Relaxed crystal structures

Zn2P2Se6 (C2/m), relaxed in r2SCAN+rVV10:
{"group": "C2/m", "cell": {"a": 6.276, "b": 10.87, "c": 7.053, "beta": 106.93}, "sites": [["Zn", "4g", 0, 0.1675, 0], ["P", "4i", 0.4461, 0, 0.8354], ["Se", "4i", 0.2432, 0, 0.2476], ["Se", "8j", 0.25, 0.3312, 0.2488]]}

Hg2P2Se6 (P-1), relaxed in r2SCAN+rVV10:
{"group": "P-1", "cell": {"a": 6.742, "b": 6.654, "c": 7.168, "alpha": 91.14, "beta": 97.78, "gamma": 122.34}, "sites": [["Hg", "2i", 0.6794, 0.3883, 0.0714], ["P", "2i", 0.0578, 0.0493, 0.1616], ["Se", "2i", 0.3807, 0.0414, 0.2442], ["Se", "2i", 0.1246, 0.41, 0.2246], ["Se", "2i", 0.7696, 0.7889, 0.2933]]}

CdAsS3 (C2/m), relaxed in r2SCAN+rVV10:
{"group": "C2/m", "cell": {"a": 6.316, "b": 10.945, "c": 6.978, "beta": 107.48}, "sites": [["Cd", "4g", 0, 0.1676, 0], ["As", "4i", 0.4383, 0, 0.8171], ["S", "4i", 0.2552, 0, 0.2602], ["S", "8j", 0.253, 0.3343, 0.2618]]}

CdSbS3 (P-1), relaxed in r2SCAN+rVV10:
{"group": "P-1", "cell": {"a": 7.323, "b": 7.009, "c": 5.661, "alpha": 72.55, "beta": 84.29, "gamma": 117.78}, "sites": [["Cd", "2i", 0.1358, 0.1673, 0.1821], ["Sb", "2i", 0.3875, 0.7187, 0.451], ["S", "2i", 0.7738, 0.7624, 0.3078], ["S", "2i", 0.4784, 0.1679, 0.1991], ["S", "2i", 0.0126, 0.4494, 0.1867]]}

HgAsS3 (P-1), relaxed in r2SCAN+rVV10:
{"group": "P-1", "cell": {"a": 9.009, "b": 6.281, "c": 5.868, "alpha": 65.56, "beta": 85.57, "gamma": 122.43}, "sites": [["Hg", "2i", 0.2118, 0.1426, 0.1588], ["As", "2i", 0.3678, 0.6461, 0.4372], ["S", "2i", 0.7882, 0.8428, 0.2827], ["S", "2i", 0.6373, 0.3473, -0.0565], ["S", "2i", -0.0941, 0.3596, 0.4473]]}

HgSbS3 (P-1), relaxed in r2SCAN+rVV10:
{"group": "P-1", "cell": {"a": 9.159, "b": 6.519, "c": 5.994, "alpha": 66.31, "beta": 87, "gamma": 126.05}, "sites": [["Hg", "2i", 0.2057, 0.1282, 0.1818], ["Sb", "2i", 0.415, 0.7091, 0.4212], ["S", "2i", 0.7818, 0.8341, 0.2688], ["S", "2i", 0.6406, 0.3563, 0.9453], ["S", "2i", 0.9058, 0.3534, 0.4466]]}
